Relaxed point defects in TaNaN2 (P41212)

Each is one defect in a periodic cell, named by the atoms that it adds and removes. Nearby atoms may have rearranged, and its site needn't be the most stable one. Unless it was free, the lattice is the bulk crystal's, which may come from another functional.

One interstitial He atom (HeN32Na16Ta16), relaxed in r2SCAN with the lattice free:
65
Lattice="-5.7883 -5.8607 -7.5026 -5.7891 -5.8693 7.5098 -5.7847 5.8564 7.5031" pbc="T T T"
Ta -6.896 -6.954 -3.756
N -7.127 -5.055 -3.449
N -7.353 -2.112 -2.193
Na -9.934 -7.687 -1.869
Ta -7.599 -4.009 -1.887
Na -4.113 -1.802 -1.897
Na -9.865 -1.749 -1.867
N -9.491 -4.213 -1.564
N -6.6 -4.551 -0.321
Na -7.019 -6.989 -0.053
Ta -10.527 -10.65 0.022
Ta -10.519 -4.78 -0.023
Na -6.985 -1.169 0.016
Na -1.194 -1.189 -0.037
N -10.271 -6.671 0.288
N -4.476 -0.815 0.281
N -10.257 -0.817 0.356
He -8.158 0.503 1.341
N -4.183 -3.748 1.528
N -10.109 -9.559 1.563
N -10.077 -3.779 1.569
Ta -3.972 -1.851 1.84
Ta -9.784 -7.688 1.863
Na -7.54 -4.158 1.865
Ta -9.794 -1.897 1.898
N -7.877 -7.451 2.169
N -7.896 -1.761 2.232
N -2.082 -1.617 2.158
N -10.777 -7.132 3.429
N -4.975 -1.34 3.413
N -10.784 -1.342 3.467
Ta -12.672 -6.953 3.743
Ta -6.882 -6.94 3.749
Ta -6.868 -1.132 3.745
Na -10.372 1.125 3.701
Na -4.527 1.086 3.75
Na -10.423 -4.697 3.76
N -12.939 -5.057 4.033
N -7.105 0.777 4.012
N -7.09 -5.045 4.055
N -13.219 -2.128 5.294
N -7.317 -2.123 5.345
N -7.387 3.717 5.276
Ta -13.412 -4.028 5.603
Ta -7.587 -4.023 5.619
Na -9.845 -1.764 5.631
Ta -7.611 1.814 5.574
N -9.479 -4.222 5.915
N -9.503 1.586 5.896
N -15.294 -4.281 5.959
N -12.349 -4.539 7.133
N -6.622 1.287 7.148
N -6.627 -4.61 7.188
Ta -10.478 -4.783 7.473
Na -6.986 -1.159 7.507
Ta -10.49 1.074 7.482
N -10.269 -0.821 7.808
N -10.063 -3.749 9.067
Na -7.474 -4.093 9.383
Na -12.842 -3.822 9.449
Ta -9.776 -1.854 9.37
Na -7.469 1.78 9.356
N -7.881 -1.658 9.684
N -10.774 -1.319 10.937
Na -10.372 1.152 11.225
